Relaxed point defects in GeSi7C8 (P63mc)

Each is one defect in a periodic cell, named by the atoms that it adds and removes. Nearby atoms may have rearranged, and its site needn't be the most stable one. Unless it was free, the lattice is the bulk crystal's, which may come from another functional.

One interstitial Ge atom (C48Ge7Si42, charge +2), loosely relaxed in r2SCAN:
97
Lattice="0 0 10.1426 9.2866 5.3616 0 0 10.7232 0" pbc="T T T"
C 1.546 2.737 1.827
C 4.699 2.712 1.839
C 1.547 7.973 1.844
C 7.678 8.076 1.844
C 3.143 10.694 1.829
C 9.237 5.333 1.922
C 6.183 5.369 1.875
C 4.637 8.033 1.877
C 9.276 10.721 1.876
C 7.743 13.393 1.876
C 3.102 5.359 1.971
C 6.193 10.729 1.972
Si 3.186 1.84 2.362
Si 9.19 7.214 2.392
Si 1.554 9.713 2.392
Si 7.699 4.444 2.503
Si 1.533 4.487 2.511
Si 4.658 4.475 2.519
Si 3.103 7.147 2.52
Si 6.17 7.145 2.507
Si 4.653 9.807 2.51
Si 7.741 9.837 2.52
Si 6.205 12.52 2.519
Si 9.273 12.493 2.507
Ge 1.559 0.9 3.661
C 4.683 4.439 4.406
C 7.644 4.413 4.397
C 1.497 4.484 4.405
C 6.194 7.139 4.417
C 3.099 7.216 4.404
C 9.266 7.227 4.435
C 1.605 9.771 4.436
C 4.633 9.775 4.405
C 7.798 9.799 4.405
C 9.28 12.517 4.418
C 6.186 12.56 4.406
C 3.135 12.532 4.476
Si 4.694 2.709 5.086
Ge 3.107 5.379 5.071
Si 6.17 5.358 5.055
Si 1.548 7.994 5.082
Si 4.65 8.025 5.057
Si 7.699 8.066 5.081
Ge 6.212 10.723 5.071
Si 9.277 10.736 5.057
Si 7.726 13.387 5.056
Si 1.538 2.834 5.172
Ge 9.147 5.28 5.187
Si 3.225 10.635 5.175
C 6.192 5.363 6.943
C 4.642 8.038 6.944
C 9.283 10.724 6.943
C 7.74 13.403 6.943
C 1.546 2.697 6.997
C 3.099 5.362 7.038
C 1.547 8.031 6.957
C 7.73 8.048 6.956
C 3.109 10.712 6.999
C 6.195 10.725 7.038
C 4.654 13.409 6.96
C 9.277 5.355 7.093
Si 1.564 0.902 7.612
Si 3.118 3.576 7.615
Si 6.206 3.583 7.592
Si 1.536 6.245 7.601
Si 4.657 6.261 7.602
Si 7.703 6.274 7.617
Si 3.099 8.906 7.606
Si 6.177 8.929 7.601
Si 9.265 8.952 7.605
Si 4.657 11.633 7.616
Si 7.753 11.625 7.603
Si 9.285 14.255 7.617
C 1.601 0.924 9.483
C 3.111 3.523 9.483
C 6.21 3.585 9.488
C 1.498 6.262 9.475
C 4.695 6.285 9.482
C 7.678 6.295 9.484
C 0.004 8.862 9.485
C 3.091 8.918 9.495
C 6.172 8.889 9.475
C 9.27 8.941 9.494
C 7.79 11.646 9.483
C 4.607 11.655 9.483
Si 1.549 2.697 10.086
Si 4.666 2.693 10.094
Ge 3.1 5.362 10.137
Si 6.188 5.369 10.125
Ge 9.272 5.353 10.097
Si 1.544 8.009 10.098
Si 4.643 8.036 10.125
Si 7.709 8.055 10.097
Si 3.111 10.716 10.088
Ge 6.194 10.726 10.138
Si 9.281 10.727 10.124
Si 7.744 13.397 10.125

One interstitial Ge atom (C48Ge7Si42, charge +3, atomic moments summing to 0.6 μB), loosely relaxed in r2SCAN:
97
Lattice="0 0 10.1426 9.2866 5.3616 0 0 10.7232 0" pbc="T T T"
C 1.546 2.711 1.847
C 4.706 2.717 1.838
C 1.547 7.963 1.841
C 7.67 8.08 1.841
C 3.121 10.706 1.847
C 9.264 5.348 1.949
C 6.19 5.37 1.875
C 4.635 8.038 1.875
C 9.278 10.717 1.876
C 7.746 13.398 1.875
C 3.102 5.355 1.969
C 6.189 10.732 1.969
Si 3.202 1.849 2.348
Si 9.172 7.23 2.376
Si 1.56 9.689 2.376
Si 7.701 4.445 2.516
Si 1.534 4.487 2.52
Si 4.662 4.479 2.52
Si 3.107 7.143 2.52
Si 6.166 7.145 2.509
Si 4.653 9.808 2.52
Si 7.739 9.842 2.521
Si 6.21 12.521 2.52
Si 9.271 12.49 2.509
Ge 1.548 0.893 3.662
C 0.007 1.849 4.422
C 4.68 4.438 4.404
C 7.643 4.411 4.404
C 1.496 4.485 4.41
C 6.197 7.138 4.417
C 3.096 7.22 4.403
C 1.604 9.803 4.422
C 4.633 9.776 4.409
C 7.801 9.794 4.403
C 9.28 12.519 4.418
C 6.183 12.557 4.404
C 3.103 1.792 4.458
Si 4.691 2.708 5.076
Ge 3.107 5.382 5.076
Si 6.166 5.357 5.062
Si 1.546 7.998 5.074
Si 4.65 8.025 5.062
Si 7.701 8.062 5.074
Ge 6.215 10.722 5.076
Si 9.275 10.737 5.062
Si 7.723 13.383 5.062
Si 1.539 2.841 5.179
Si 3.23 10.634 5.179
Ge 9.135 15.996 5.204
C 6.19 5.363 6.946
C 1.547 8.04 6.949
C 4.643 8.037 6.945
C 7.737 8.041 6.949
C 9.283 10.724 6.945
C 7.74 13.401 6.946
C 1.546 2.696 6.997
C 4.646 2.682 6.95
C 3.099 5.364 7.04
C 3.109 10.713 6.997
C 6.196 10.724 7.039
C 9.279 5.356 7.1
Si 3.115 3.577 7.614
Si 1.536 6.248 7.597
Si 4.657 6.262 7.605
Si 7.702 6.271 7.62
Si 3.101 8.909 7.605
Si 6.179 8.928 7.597
Si 9.267 8.953 7.605
Si 1.566 11.626 7.61
Si 4.657 11.631 7.614
Si 7.752 11.624 7.605
Si 6.204 14.304 7.587
Si 9.283 14.256 7.62
C 1.602 0.924 9.481
C 3.108 3.522 9.486
C 6.207 3.583 9.486
C 1.499 6.264 9.472
C 4.696 6.284 9.485
C 7.682 6.292 9.492
C 0.004 8.867 9.492
C 3.093 8.922 9.499
C 6.175 8.887 9.472
C 9.274 8.94 9.499
C 7.791 11.647 9.485
C 4.606 11.653 9.486
Si 1.55 2.691 10.081
Si 4.666 2.693 10.087
Ge 3.099 5.364 10.134
Si 6.187 5.367 10.123
Ge 9.281 5.358 10.095
Si 1.545 8.009 10.091
Si 4.646 8.035 10.122
Si 7.709 8.056 10.091
Si 3.106 10.719 10.08
Ge 6.196 10.724 10.134
Si 9.282 10.729 10.122
Si 7.742 13.397 10.123
